Relaxed crystal structures

Cu2ZnSnTe3Se (Cm), relaxed in r2SCAN:
{"group": "Cm", "cell": {"a": 8.488, "b": 8.53, "c": 7.352, "beta": 125.14}, "sites": [["Cu", "4b", 0, 0.2373, 0], ["Zn", "2a", 0.4802, 0, 0.4788], ["Sn", "2a", 0.0038, 0, 0.4831], ["Te", "2a", 0.5996, 0, 0.2126], ["Te", "4b", 0.1306, 0.2614, 0.7616], ["Se", "2a", 0.1216, 0, 0.2217]]}

Cu2ZnSnTe3Se (P1), relaxed in r2SCAN:
{"group": "P1", "cell": {"a": 6.018, "b": 6.021, "c": 7.37, "alpha": 65.81, "beta": 65.9, "gamma": 90.21}, "sites": [["Cu", "1a", 0.005, 0.005, 0.01], ["Cu", "1a", 0.768, 0.2429, 0.487], ["Zn", "1a", 0.2403, 0.766, 0.4899], ["Sn", "1a", 0.4846, 0.4862, 0.0041], ["Se", "1a", 0.1022, 0.1101, 0.2579], ["Te", "1a", 0.636, 0.6264, 0.2617], ["Te", "1a", 0.3691, 0.9046, 0.7364], ["Te", "1a", 0.8913, 0.3569, 0.7379]]}

CuZn2AlSe4 (I-42m), relaxed in r2SCAN:
{"group": "I-42m", "cell": {"a": 5.633, "c": 11.182}, "sites": [["Cu", "2a", 0, 0, 0], ["Zn", "4d", 0, 0.5, 0.25], ["Al", "2b", 0, 0, 0.5], ["Se", "8i", 0.2485, 0.2485, 0.3781]]}

Zn2SnGeN4 (Pmn21), relaxed in r2SCAN:
{"group": "Pmn2_1", "cell": {"a": 6.487, "b": 5.702, "c": 5.335}, "sites": [["Zn", "4b", 0.2492, 0.166, 0], ["Sn", "2a", 0, 0.3411, 0.5004], ["Ge", "2a", 0, 0.672, 0.0017], ["N", "2a", 0, 0.3608, 0.8885], ["N", "2a", 0, 0.6741, 0.3506], ["N", "4b", 0.2339, 0.8284, 0.8833]]}

Zn2SnGeN4 (Pc), relaxed in r2SCAN:
{"group": "Pn", "cell": {"a": 6.57, "b": 5.652, "c": 5.332, "beta": 89.94}, "sites": [["Zn", "2a", 0.625, 0.8247, 0], ["Zn", "2a", 0.8754, 0.3415, -0.0011], ["Sn", "2a", 0.1274, 0.8323, -0.0003], ["Ge", "2a", 0.3763, 0.3313, 0.0003], ["N", "2a", 0.1105, 0.8248, 0.3882], ["N", "2a", 0.3748, 0.3259, 0.3495], ["N", "2a", 0.6418, 0.8211, 0.3833], ["N", "2a", 0.8773, 0.359, 0.3824]]}

AgZn2InPo4 (I-42m), relaxed in r2SCAN:
{"group": "I-42m", "cell": {"a": 6.501, "c": 13.035}, "sites": [["Ag", "2a", 0, 0, 0], ["Zn", "4d", 0, 0.5, 0.25], ["In", "2b", 0, 0, 0.5], ["Po", "8i", 0.2462, 0.2462, 0.133]]}

Cu2ZnSnSe4 (I-4), relaxed in r2SCAN:
{"group": "I-4", "cell": {"a": 5.699, "c": 11.384}, "sites": [["Cu", "2a", 0, 0, 0], ["Cu", "2c", 0, 0.5, 0.25], ["Zn", "2d", 0, 0.5, 0.75], ["Sn", "2b", 0, 0, 0.5], ["Se", "8g", 0.2332, 0.241, 0.1299]]}

Zn2SnGeN4 (I-4), relaxed in r2SCAN:
{"group": "I-4", "cell": {"a": 4.646, "c": 9.167}, "sites": [["Zn", "2a", 0, 0, 0], ["Zn", "2c", 0, 0.5, 0.25], ["Ge", "2d", 0, 0.5, 0.75], ["Sn", "2b", 0, 0, 0.5], ["N", "8g", 0.2647, 0.2306, 0.1327]]}

AgZn2InPo4 (I-4), relaxed in r2SCAN:
{"group": "I-4", "cell": {"a": 6.512, "c": 12.97}, "sites": [["Zn", "2a", 0, 0, 0], ["Zn", "2c", 0, 0.5, 0.25], ["Ag", "2d", 0, 0.5, 0.75], ["In", "2b", 0, 0, 0.5], ["Po", "8g", 0.2314, 0.2462, 0.1279]]}
